Relaxed structures from a DFT study of an O vacancy holding one H in amorphous In-Ga-Zn oxide (In:Ga:Zn = 4:1:1)

They can include metastable forms and reference structures, such as a clean host or a free molecule. Learned potentials proposed many of the starting structures, and made any amorphous part.

A periodic cell (Ga12HIn48O101Zn12, charge +1), relaxed in r2SCAN:
174
Lattice="13.1748 0 0 0 13.1748 0 0 0 13.1748" pbc="T T T"
In 1.131 4.089 0.126
O 1.892 10.63 0.128
In 8.904 4.816 0.196
O 10.218 3.105 0.423
Ga 11.358 10.086 0.502
In 4.584 4.684 0.63
Ga 1.354 6.918 0.552
O 12.644 8.691 0.597
In 5.343 12.577 0.569
O 1.942 2.13 0.697
O 9.605 9.868 0.779
Zn 9.718 1.18 0.891
O 2.522 5.409 1.017
O 9.941 6.68 1.033
Zn 0.689 11.948 1.043
Ga 6.759 2.246 1.18
O 3.915 8.49 1.315
Ga 3.049 10.104 1.544
O 7.459 8.266 1.607
O 12.289 10.919 1.875
In 11.561 2.872 1.983
O 5.519 3.362 2.01
O 4.433 11.251 1.995
H 7.634 11.852 1.977
O 8.348 1.889 2.13
O 11.2 0.874 2.219
O 8.17 4.974 2.231
O 1.34 7.612 2.209
O 5.789 0.658 2.319
O 4.869 6.056 2.291
O 0.17 3.749 2.427
Ga 0.215 9.142 2.376
In 8.479 10.289 2.506
In 5.575 8.124 2.574
In 1.385 1.948 2.728
O 0.774 13.115 2.696
In 8.778 6.96 2.764
O 1.657 10.335 2.774
In 2.906 6.568 3.096
In 6.304 4.809 3.312
In 11.701 12.373 3.304
In 8.065 0.314 3.365
O 3.246 2.462 3.447
Ga 4.66 1.306 3.639
Zn 9.228 4.093 3.634
O 6.487 9.803 3.588
O 9.626 11.962 3.657
O 9.317 8.772 3.768
O 12.603 8.6 3.936
O 10.902 3.286 4.03
In 5.298 11.459 3.982
O 6.802 6.929 4.109
In 1.684 11.993 4.248
O 9.841 6.011 4.348
O 4.071 7.908 4.348
O 3.775 12.88 4.337
O 1.847 5.459 4.517
In 12.773 4.242 4.661
O 0.838 2.541 4.78
O 7.689 4.145 4.818
O 6.837 12.623 4.759
O 4.793 4.729 4.968
In 11.126 7.488 4.955
O 12.748 11.526 4.972
O 5.499 2.012 5.098
In 2.915 3.693 5.075
In 7.594 8.716 5.086
O 8.827 1.035 5.407
O 2.197 10.401 5.563
Zn 9.154 12.107 5.581
In 5.259 6.608 5.743
In 0.281 9.505 5.65
O 1.659 0.15 5.948
O 12.4 5.896 5.858
Zn 6.168 3.696 5.97
Zn 8.625 5.638 5.968
O 8.145 10.486 6.042
In 10.179 2.419 6.181
In 3.719 9.138 6.172
O 4.852 11.023 6.158
In 6.802 0.92 6.34
Ga 0.533 1.581 6.347
O 11.468 8.895 6.425
O 8.794 7.643 6.535
O 12.034 0.749 6.61
O 5.935 8.541 6.561
In 3.531 12.674 6.628
O 12.084 3.241 6.663
In 1.537 6.093 6.697
O 1.998 4.043 6.862
O 6.755 5.705 7.043
O 3.624 7.009 7.044
O 0.892 7.997 6.979
O 10.261 11.668 7.146
In 12.307 11.96 7.149
O 9.492 4.27 7.216
In 9.645 9.563 7.32
In 6.532 10.762 7.47
O 5.011 0.581 7.626
O 6.595 2.76 7.625
In 11.682 4.94 7.826
O 0.299 10.404 7.823
O 7.44 12.734 7.848
In 7.246 7.627 8.086
O 9.819 1.355 8.202
O 0.868 1.69 8.237
O 3.324 9.332 8.324
In 12.435 8.304 8.371
O 2.607 12.148 8.412
Zn 4.785 2.391 8.471
In 7.666 4.347 8.548
O 0.571 5.566 8.623
O 7.875 9.572 8.614
Zn 9.253 12.509 8.577
In 11.891 1.611 8.708
Ga 1.943 10.443 8.737
O 11.095 6.644 8.773
Ga 3.926 7.656 8.827
In 1.361 3.616 8.987
O 10.833 9.48 9.003
O 3.378 3.343 9.191
Ga 6.088 0.024 9.251
O 8.1 6.263 9.438
O 5.713 11.4 9.39
O 12.165 3.512 9.55
O 12.43 12.857 9.463
O 5.655 7.793 9.565
In 1.338 13.143 9.658
Ga 9.107 1.771 9.85
O 3.102 6.484 9.893
O 5.946 4.461 10.086
O 5.191 1.383 10.21
O 0.232 8.261 10.217
O 7.665 0.717 10.314
O 8.451 3.386 10.274
In 9.88 6.513 10.438
O 9.547 11.891 10.417
O 1.607 10.958 10.523
In 1.12 6.451 10.598
In 3.841 4.658 10.708
In 9.898 9.836 10.732
O 10.688 1.483 10.809
In 6.448 6.324 10.936
In 6.164 10.005 10.866
O 1.817 1.41 11.015
O 1.687 4.499 11.2
In 6.512 2.682 11.322
O 7.98 9.157 11.348
In 11.306 3.35 11.542
In 11.382 12.676 11.451
Zn 3.729 1.44 11.617
O 4.299 9.593 11.601
O 10.458 8.026 11.756
In 0.593 9.555 11.835
Zn 3.197 11.18 11.78
O 10.552 5.197 11.865
O 11.751 10.583 11.92
In 8.075 12.648 11.984
O 4.4 3.234 12.232
O 4.763 6.17 12.248
O 8.016 6.349 12.208
O 1.938 7.822 12.26
Zn 3.918 7.957 12.512
O 6.562 11.392 12.474
O 3.742 12.879 12.471
Ga 0.873 1.317 12.595
O 13.138 12.939 12.672
O 12.8 2.713 12.793
O 6.676 0.991 12.947
O 0.003 5.919 12.963
O 9.853 12.866 12.967
O 7.201 3.611 13.054
Zn 11.506 6.861 13.094
In 8.65 8.155 13.062

A periodic cell (Ga12HIn48O101Zn12, charge +1), relaxed in HSE06:
174
Lattice="13.1748 0 0 0 13.1748 0 0 0 13.1748" pbc="T T T"
In 1.152 4.086 0.046
O 1.894 10.631 0.116
In 8.899 4.827 0.2
O 10.245 3.134 0.473
Ga 11.37 10.08 0.511
In 5.347 12.6 0.544
In 4.56 4.709 0.627
Ga 1.348 6.893 0.55
O 12.652 8.688 0.609
O 1.89 2.15 0.729
O 9.62 9.851 0.778
Zn 9.726 1.205 0.871
O 2.506 5.382 0.994
O 9.929 6.688 1.021
Zn 0.682 11.939 1.058
Ga 6.73 2.23 1.184
O 3.937 8.519 1.307
Ga 3.066 10.123 1.524
O 7.457 8.282 1.589
O 12.289 10.909 1.892
O 5.53 3.424 1.983
O 4.448 11.27 1.965
H 7.66 11.851 1.99
O 8.325 1.857 2.115
In 11.505 2.861 2.067
O 5.716 0.723 2.24
O 8.169 5.025 2.23
O 1.376 7.62 2.191
O 11.165 0.866 2.268
O 4.85 6.088 2.28
Ga 0.234 9.131 2.377
In 8.466 10.29 2.48
O 0.095 3.688 2.581
In 5.585 8.137 2.561
O 1.666 10.345 2.747
O 0.773 13.117 2.731
In 1.362 1.952 2.76
In 8.792 7.002 2.753
In 2.925 6.613 3.11
In 6.302 4.852 3.289
In 11.717 12.36 3.318
In 8.174 0.339 3.407
O 3.22 2.452 3.466
Ga 4.635 1.289 3.627
Zn 9.208 4.162 3.639
O 6.471 9.804 3.581
O 9.277 8.807 3.743
O 9.659 11.979 3.707
O 12.64 8.573 3.944
In 5.321 11.47 3.944
O 10.81 3.263 4.091
O 6.801 6.945 4.099
In 1.709 11.959 4.24
O 9.848 6.057 4.346
O 4.097 7.933 4.34
O 3.792 12.849 4.311
O 1.923 5.512 4.534
In 12.685 4.114 4.745
O 6.832 12.665 4.688
O 7.67 4.184 4.81
O 0.86 2.522 4.874
O 4.808 4.746 4.944
In 11.212 7.428 4.968
O 12.763 11.506 4.981
O 5.468 1.996 5.09
In 2.925 3.729 5.051
In 7.587 8.73 5.074
O 8.795 1.051 5.443
O 2.198 10.351 5.537
Zn 9.157 12.1 5.618
In 5.259 6.617 5.731
In 0.282 9.495 5.662
O 1.739 0.09 5.928
Zn 6.156 3.682 5.929
O 12.418 5.822 5.859
Zn 8.588 5.678 5.971
O 8.138 10.484 6.04
In 10.028 2.499 6.243
In 3.748 9.147 6.155
O 4.873 11.028 6.152
In 6.759 0.9 6.317
Ga 0.618 1.466 6.366
O 11.453 8.866 6.413
O 8.757 7.655 6.533
O 5.931 8.549 6.553
In 3.567 12.639 6.645
O 12.124 0.694 6.657
O 11.952 3.212 6.717
In 1.554 6.1 6.665
O 2.091 4.088 6.868
O 3.624 7.037 7.016
O 0.834 7.962 6.975
O 6.72 5.734 7.055
O 9.411 4.308 7.238
O 10.255 11.646 7.182
In 12.286 11.915 7.158
In 9.632 9.54 7.308
In 6.54 10.748 7.472
O 5.013 0.567 7.638
O 6.572 2.772 7.592
O 0.29 10.388 7.827
O 7.436 12.719 7.798
In 11.703 4.924 7.868
In 7.232 7.631 8.085
O 9.832 1.364 8.205
O 0.91 1.704 8.232
O 3.305 9.33 8.303
In 12.418 8.289 8.374
O 2.58 12.149 8.409
Zn 4.802 2.388 8.479
In 7.603 4.366 8.545
O 0.583 5.546 8.603
O 7.875 9.562 8.593
Zn 9.229 12.503 8.608
In 11.906 1.623 8.661
Ga 1.936 10.442 8.736
O 11.108 6.616 8.788
Ga 3.938 7.664 8.797
In 1.409 3.631 8.929
O 10.804 9.425 8.995
Ga 6.126 0.019 9.242
O 3.385 3.299 9.245
O 8.09 6.27 9.442
O 5.747 11.398 9.394
O 12.16 3.496 9.546
O 12.442 12.906 9.505
O 5.651 7.783 9.55
In 1.337 13.153 9.66
Ga 9.104 1.769 9.847
O 3.116 6.48 9.85
O 5.927 4.496 10.09
O 7.728 0.609 10.249
O 5.263 1.398 10.208
O 8.356 3.343 10.239
O 0.225 8.252 10.216
In 9.868 6.506 10.428
O 9.596 11.864 10.435
In 1.153 6.47 10.547
O 1.604 10.939 10.519
In 3.844 4.672 10.705
In 9.928 9.827 10.74
O 10.652 1.501 10.837
In 6.439 6.346 10.936
In 6.184 10.043 10.901
O 1.832 1.366 11.046
O 1.697 4.54 11.175
In 6.502 2.727 11.341
O 7.996 9.184 11.348
In 11.314 3.349 11.536
In 11.387 12.686 11.459
Zn 3.755 1.441 11.577
O 4.327 9.601 11.605
O 10.45 8.007 11.742
O 10.496 5.161 11.834
In 0.597 9.545 11.833
Zn 3.195 11.177 11.765
O 11.772 10.576 11.933
In 8.095 12.66 11.984
O 4.401 3.254 12.229
O 4.753 6.176 12.24
O 7.983 6.361 12.223
O 1.923 7.802 12.255
O 3.777 12.875 12.429
Zn 3.91 7.97 12.515
O 6.595 11.411 12.496
Ga 0.866 1.313 12.609
O 12.825 2.732 12.74
O 13.114 12.953 12.712
O 6.692 1.005 12.91
O 13.155 5.89 13.021
In 8.645 8.159 13.049
O 9.859 12.879 12.963
O 7.241 3.591 13.064
Zn 11.502 6.862 13.098

A periodic cell (Ga12HIn48O101Zn12, charge +1), relaxed in r2SCAN:
174
Lattice="13.1748 0 0 0 13.1748 0 0 0 13.1748" pbc="T T T"
In 1.159 4.099 0.124
O 1.895 10.602 0.123
In 8.951 4.822 0.158
O 10.215 3.095 0.384
Ga 1.332 6.935 0.538
Ga 11.335 10.117 0.52
In 4.59 4.645 0.617
O 12.615 8.708 0.611
O 9.574 9.84 0.611
In 5.343 12.534 0.589
O 1.986 2.124 0.685
O 2.535 5.434 0.992
O 9.945 6.664 1.007
Zn 0.714 11.929 1.019
Zn 9.823 1.113 1.051
Ga 6.89 2.344 1.055
O 3.842 8.401 1.333
O 7.377 8.218 1.532
Ga 3.036 10.054 1.546
In 11.649 2.994 1.863
O 12.273 10.966 1.878
O 5.562 3.244 1.981
O 4.394 11.215 1.985
O 11.493 0.963 2.092
O 8.379 1.933 2.107
O 8.166 4.959 2.184
O 1.257 7.562 2.217
In 8.178 10.2 2.244
O 4.847 5.942 2.303
O 0.285 3.796 2.359
Ga 0.187 9.135 2.381
O 5.817 0.364 2.486
In 5.503 8.025 2.586
In 1.399 1.958 2.714
In 8.757 6.95 2.733
O 0.892 13.092 2.688
O 1.647 10.295 2.781
In 2.845 6.519 3.057
H 9.395 11.869 3.153
In 6.322 4.741 3.295
In 11.908 12.522 3.294
O 3.271 2.44 3.503
Ga 4.661 1.285 3.626
Zn 9.303 4.152 3.594
O 6.299 9.698 3.62
In 7.717 0.88 3.684
O 9.254 8.766 3.689
O 9.808 12.498 3.791
O 10.985 3.35 3.895
In 5.414 11.536 3.926
O 12.582 8.63 3.951
O 6.776 6.866 4.082
In 1.768 11.965 4.247
O 9.842 6.024 4.328
O 4.015 7.788 4.348
O 3.844 12.881 4.396
O 1.797 5.44 4.516
In 12.779 4.276 4.654
O 5.97 1.924 4.783
O 0.82 2.538 4.759
O 7.756 4.143 4.778
In 11.082 7.536 4.946
O 7.013 12.544 4.911
O 4.805 4.593 4.995
In 7.574 8.703 5.035
O 12.808 11.553 4.969
In 2.852 3.703 5.096
O 8.751 1.206 5.558
O 2.233 10.392 5.58
Zn 8.996 12.109 5.561
In 5.23 6.527 5.726
In 0.295 9.514 5.652
O 1.703 0.173 5.92
Zn 6.266 3.652 5.929
O 12.386 5.933 5.856
Zn 8.636 5.654 5.953
In 3.768 9.114 6.132
O 8.124 10.428 6.053
O 4.885 11.011 6.171
Ga 0.553 1.568 6.345
In 10.172 2.47 6.274
O 11.452 8.939 6.422
In 6.799 0.893 6.505
O 8.784 7.64 6.506
O 5.907 8.473 6.52
O 12.043 0.763 6.626
O 12.069 3.278 6.635
In 3.527 12.604 6.645
In 1.505 6.109 6.713
O 1.915 4.04 6.867
O 6.758 5.668 7.005
O 3.6 6.957 7.038
O 0.875 8.015 6.998
O 10.203 11.697 7.1
In 12.256 11.948 7.112
O 9.484 4.306 7.245
In 9.618 9.563 7.322
In 6.512 10.74 7.495
O 4.981 0.588 7.611
O 6.54 2.762 7.621
In 11.692 4.975 7.814
O 0.29 10.427 7.811
In 7.221 7.612 8.049
O 7.431 12.698 7.97
O 9.822 1.337 8.243
O 0.873 1.674 8.239
O 3.321 9.315 8.292
In 12.409 8.349 8.373
O 2.606 12.134 8.426
Zn 4.73 2.375 8.478
In 7.649 4.35 8.535
O 0.551 5.574 8.64
O 7.838 9.551 8.611
Zn 9.287 12.477 8.612
In 11.904 1.582 8.728
O 11.074 6.682 8.734
Ga 1.941 10.423 8.721
Ga 3.904 7.635 8.804
In 1.329 3.609 9.005
O 10.815 9.55 9.003
O 3.357 3.381 9.165
Ga 6.077 13.163 9.337
O 8.081 6.261 9.405
O 5.661 11.381 9.438
O 12.175 3.498 9.535
O 5.633 7.762 9.531
O 12.423 12.841 9.489
In 1.331 13.117 9.676
Ga 9.109 1.753 9.886
O 3.079 6.502 9.913
O 5.928 4.459 10.058
O 5.157 1.37 10.203
O 8.438 3.379 10.242
O 0.213 8.272 10.212
O 7.643 0.744 10.402
In 9.865 6.498 10.397
O 1.619 10.939 10.516
O 9.538 11.902 10.467
In 1.091 6.455 10.606
In 3.826 4.671 10.698
O 10.694 1.476 10.831
In 9.913 9.839 10.774
In 6.439 6.325 10.91
In 6.18 9.998 10.902
O 1.823 1.408 11.011
O 1.684 4.494 11.197
In 6.499 2.687 11.259
O 7.976 9.099 11.3
In 11.322 3.346 11.531
In 11.396 12.679 11.48
Zn 3.721 1.428 11.653
O 10.476 7.996 11.705
O 4.33 9.58 11.659
O 10.572 5.194 11.821
In 0.576 9.562 11.828
Zn 3.2 11.154 11.78
O 11.768 10.591 11.928
O 8.033 6.311 12.149
In 8.111 12.662 12.062
O 4.406 3.227 12.212
O 4.77 6.147 12.243
O 1.923 7.834 12.252
Zn 3.906 7.923 12.506
O 6.625 11.363 12.542
O 3.769 12.854 12.462
Ga 0.888 1.323 12.599
O 0.007 12.932 12.655
O 12.82 2.728 12.796
O 0.002 5.926 12.922
O 6.649 0.983 12.998
O 7.219 3.662 12.958
In 8.654 8.097 13.009
O 9.895 12.863 13.029
Zn 11.516 6.894 13.063

A periodic cell (Ga12HIn48O101Zn12, charge +1), relaxed in HSE06:
174
Lattice="13.1748 0 0 0 13.1748 0 0 0 13.1748" pbc="T T T"
In 1.192 4.079 0.123
O 1.909 10.599 0.112
In 8.963 4.837 0.152
O 10.243 3.119 0.381
Ga 1.328 6.914 0.527
Ga 11.36 10.11 0.528
In 4.588 4.68 0.61
O 12.632 8.706 0.621
O 9.607 9.818 0.62
In 5.364 12.55 0.593
O 2.015 2.084 0.65
O 2.55 5.439 0.969
O 9.945 6.666 1.001
Zn 0.725 11.921 1.016
Zn 9.851 1.143 1.092
Ga 6.893 2.362 1.052
O 3.871 8.42 1.333
O 7.398 8.244 1.548
Ga 3.061 10.063 1.53
In 11.725 3.013 1.789
O 5.578 3.304 1.95
O 12.29 10.964 1.883
O 4.418 11.223 1.964
O 11.524 0.991 2.121
O 8.361 1.924 2.12
O 8.161 5 2.171
O 1.288 7.569 2.195
In 8.203 10.253 2.233
O 0.386 3.736 2.255
O 4.847 5.969 2.297
Ga 0.211 9.124 2.383
O 5.796 0.396 2.484
In 5.523 8.032 2.583
In 1.412 1.934 2.686
In 8.768 6.972 2.729
O 0.918 13.078 2.704
O 1.668 10.293 2.76
In 2.862 6.55 3.051
H 9.427 11.918 3.192
In 6.329 4.775 3.279
In 11.935 12.525 3.281
O 3.247 2.395 3.539
Zn 9.305 4.19 3.576
In 7.666 0.922 3.7
Ga 4.626 1.235 3.66
O 11.028 3.482 3.71
O 9.27 8.748 3.721
O 6.262 9.668 3.662
O 9.875 12.49 3.846
In 5.456 11.523 3.889
O 12.607 8.608 3.955
O 6.778 6.861 4.085
In 1.79 11.921 4.238
O 4.022 7.795 4.345
O 9.819 6.049 4.36
O 3.871 12.808 4.39
O 1.841 5.487 4.509
O 5.932 1.9 4.8
O 0.774 2.527 4.771
O 7.752 4.127 4.756
In 12.67 4.191 4.758
In 11.07 7.555 4.928
O 7.01 12.554 4.898
O 4.798 4.596 4.973
In 7.567 8.707 5.034
O 12.829 11.536 4.956
In 2.831 3.74 5.053
O 8.691 1.227 5.578
O 2.227 10.342 5.563
Zn 8.98 12.093 5.558
In 5.208 6.527 5.712
In 0.296 9.483 5.66
O 1.788 0.158 5.865
Zn 6.251 3.65 5.904
O 12.39 5.899 5.876
Zn 8.584 5.681 5.953
In 3.789 9.112 6.123
O 8.105 10.424 6.067
O 4.894 10.999 6.211
Ga 0.621 1.486 6.329
In 9.941 2.534 6.443
O 11.428 8.935 6.415
In 6.751 0.872 6.511
O 8.741 7.655 6.528
O 5.889 8.455 6.513
O 11.861 3.265 6.638
O 12.131 0.713 6.677
In 1.485 6.112 6.676
In 3.551 12.569 6.655
O 1.887 4.047 6.822
O 6.715 5.674 7
O 3.576 6.953 7.016
O 0.821 7.991 7.012
O 10.187 11.684 7.119
In 12.228 11.897 7.053
O 9.369 4.361 7.308
In 9.59 9.547 7.328
In 6.51 10.742 7.521
O 4.965 0.571 7.63
O 6.515 2.763 7.597
In 11.707 4.969 7.843
O 0.26 10.419 7.81
In 7.186 7.615 8.049
O 7.424 12.7 7.969
O 0.908 1.687 8.214
O 9.828 1.331 8.276
O 3.29 9.295 8.273
In 12.382 8.338 8.382
O 2.558 12.119 8.394
Zn 4.726 2.363 8.487
In 7.558 4.378 8.553
O 0.557 5.553 8.631
O 7.813 9.543 8.608
Zn 9.275 12.456 8.643
In 11.928 1.569 8.695
Ga 1.92 10.407 8.708
O 11.081 6.657 8.752
Ga 3.89 7.619 8.778
In 1.356 3.617 8.956
O 10.772 9.498 9.007
O 3.367 3.414 9.142
O 8.057 6.28 9.415
Ga 6.111 13.167 9.368
O 12.176 3.474 9.507
O 5.608 7.724 9.508
O 5.689 11.393 9.475
O 12.442 12.893 9.565
In 1.334 13.112 9.662
Ga 9.103 1.75 9.917
O 3.07 6.5 9.902
O 5.907 4.491 10.073
O 5.199 1.392 10.207
O 8.354 3.344 10.207
O 0.198 8.254 10.217
O 7.674 0.685 10.409
In 9.843 6.508 10.386
O 1.629 10.915 10.504
O 9.574 11.891 10.496
In 1.1 6.451 10.588
In 3.816 4.681 10.696
In 9.945 9.843 10.8
O 10.674 1.498 10.856
In 6.428 6.349 10.917
O 1.863 1.365 10.999
In 6.212 10.048 10.958
O 1.691 4.508 11.197
In 6.49 2.722 11.269
O 7.997 9.136 11.32
In 11.341 3.351 11.514
In 11.406 12.699 11.505
Zn 3.746 1.428 11.675
O 10.468 7.982 11.698
O 4.372 9.589 11.677
O 10.531 5.169 11.772
In 0.59 9.553 11.819
Zn 3.212 11.149 11.768
O 11.792 10.591 11.94
In 8.14 12.684 12.098
O 4.419 3.252 12.209
O 4.769 6.159 12.238
O 8.008 6.333 12.168
O 1.915 7.827 12.247
O 3.823 12.839 12.444
Zn 3.9 7.935 12.51
Ga 0.906 1.315 12.57
O 6.668 11.389 12.579
O 12.854 2.731 12.738
O 0.006 12.943 12.676
O 7.27 3.648 12.946
O 13.167 5.905 12.941
O 6.653 0.997 13.004
In 8.656 8.106 13.015
O 9.912 12.9 13.046
Zn 11.519 6.9 13.063

A periodic cell (Ga12HIn48O101Zn12, charge +1), relaxed in r2SCAN:
174
Lattice="13.1748 0 0 0 13.1748 0 0 0 13.1748" pbc="T T T"
O 1.905 10.604 0.096
In 1.141 4.083 0.16
In 8.928 4.895 0.178
O 10.172 3.13 0.42
Ga 11.415 10.044 0.467
In 5.293 12.608 0.541
In 4.604 4.649 0.607
Ga 1.343 6.921 0.554
O 12.687 8.655 0.596
O 1.943 2.112 0.704
O 9.658 9.848 0.732
Zn 9.817 1.142 0.946
O 2.538 5.402 1.03
O 9.918 6.71 1.03
Zn 0.719 11.9 1.042
Ga 6.999 2.342 1.1
O 3.877 8.448 1.265
Ga 3.032 10.065 1.529
O 7.309 8.132 1.561
In 11.595 2.968 1.929
O 12.282 10.903 1.862
O 4.345 11.284 1.95
O 11.386 0.948 2.112
O 5.647 3.162 2.117
O 8.404 1.815 2.17
O 8.187 4.957 2.225
O 1.323 7.549 2.236
O 4.867 5.891 2.278
Ga 0.209 9.095 2.398
O 5.722 0.391 2.477
O 0.238 3.739 2.45
In 5.467 7.98 2.542
In 8.805 10.608 2.482
In 1.421 1.9 2.744
In 8.736 7.02 2.739
O 1.634 10.295 2.749
O 0.8 13.072 2.715
H 6.604 10.162 2.892
In 2.834 6.42 3.109
Ga 4.913 1.813 3.337
In 6.371 4.82 3.338
In 11.84 12.465 3.252
In 8.037 0.232 3.415
O 3.266 2.601 3.356
O 6.075 9.812 3.643
Zn 9.29 4.145 3.653
O 9.255 8.857 3.692
O 9.832 12.14 3.75
O 12.583 8.534 3.941
In 5.115 11.805 3.915
O 10.961 3.316 4
O 6.784 6.961 4.086
O 9.789 6.055 4.322
O 4.016 7.775 4.296
In 1.635 11.903 4.303
O 3.484 12.925 4.502
In 12.864 4.235 4.645
O 1.792 5.36 4.574
O 0.933 2.471 4.813
O 7.729 4.156 4.829
O 4.804 4.724 4.947
O 12.732 11.418 4.911
O 6.792 12.607 4.851
O 5.519 2.08 5.036
In 11.131 7.432 4.988
In 7.59 8.802 5.018
In 2.949 3.625 5.13
O 8.808 1.048 5.439
O 2.152 10.268 5.553
In 5.255 6.604 5.723
In 0.262 9.398 5.677
Zn 9.281 12.18 5.652
O 12.376 5.864 5.86
Zn 6.196 3.736 5.986
Zn 8.634 5.662 5.977
O 8.186 10.55 5.996
In 3.768 9.153 6.133
In 10.23 2.388 6.181
O 4.799 11.071 6.163
O 1.33 13.114 6.18
In 6.773 0.954 6.34
Ga 0.435 1.601 6.384
O 11.449 8.862 6.44
O 8.76 7.683 6.484
O 5.928 8.555 6.464
O 11.901 0.786 6.605
O 12.178 3.237 6.612
In 3.437 12.706 6.657
In 1.587 6.047 6.769
O 2.121 4.011 6.942
O 6.761 5.705 7.023
O 3.633 7.006 7.034
O 0.853 7.92 7.045
In 12.449 12 6.998
O 9.529 4.256 7.198
O 10.358 11.653 7.2
In 9.627 9.588 7.307
In 6.515 10.85 7.398
O 4.979 0.62 7.603
O 6.582 2.785 7.635
In 11.706 4.899 7.817
O 0.279 10.384 7.84
O 7.448 12.784 7.874
In 7.227 7.662 8.041
O 9.799 1.364 8.249
O 0.816 1.667 8.268
O 3.322 9.328 8.298
In 12.393 8.283 8.393
Zn 4.774 2.415 8.471
In 7.695 4.359 8.543
O 2.644 12.143 8.479
O 0.586 5.489 8.647
O 7.796 9.621 8.553
Zn 9.283 12.514 8.577
Ga 1.94 10.432 8.715
In 11.858 1.553 8.781
O 11.122 6.579 8.787
Ga 3.912 7.663 8.814
O 10.697 9.302 9.036
In 1.351 3.55 9.056
Ga 6.083 0.045 9.252
O 3.359 3.257 9.311
O 8.102 6.291 9.393
O 5.684 11.434 9.364
O 5.646 7.785 9.527
O 12.139 3.478 9.559
O 12.424 12.849 9.552
In 1.321 13.108 9.693
Ga 9.09 1.773 9.893
O 3.08 6.479 9.866
O 5.934 4.47 10.073
O 5.189 1.395 10.211
O 0.181 8.219 10.243
O 8.432 3.399 10.294
O 7.645 0.739 10.371
In 9.873 6.574 10.424
O 9.55 11.907 10.436
O 1.609 10.926 10.513
In 1.102 6.425 10.596
In 3.837 4.683 10.716
In 9.914 9.863 10.78
In 6.165 10.043 10.818
O 10.655 1.486 10.875
In 6.452 6.339 10.9
O 1.755 1.433 11.017
O 1.694 4.498 11.241
In 6.496 2.702 11.305
O 7.969 9.205 11.341
Zn 3.682 1.463 11.546
In 11.389 12.675 11.495
In 11.292 3.372 11.553
O 4.31 9.587 11.563
O 10.558 5.232 11.849
O 10.438 8.047 11.79
In 0.619 9.531 11.816
Zn 3.209 11.173 11.754
O 11.79 10.572 11.898
In 8.084 12.648 12.008
O 8.036 6.389 12.148
O 4.769 6.158 12.227
O 1.939 7.786 12.245
O 4.408 3.229 12.252
O 3.72 12.901 12.413
Zn 3.919 7.951 12.469
O 6.531 11.435 12.464
Ga 0.845 1.319 12.621
O 13.148 12.926 12.703
O 12.778 2.732 12.83
O 6.689 1.036 12.998
O 7.152 3.734 13.045
O 13.162 5.896 13.008
O 9.854 12.82 13.018
Zn 11.495 6.871 13.082
In 8.579 8.198 13.075
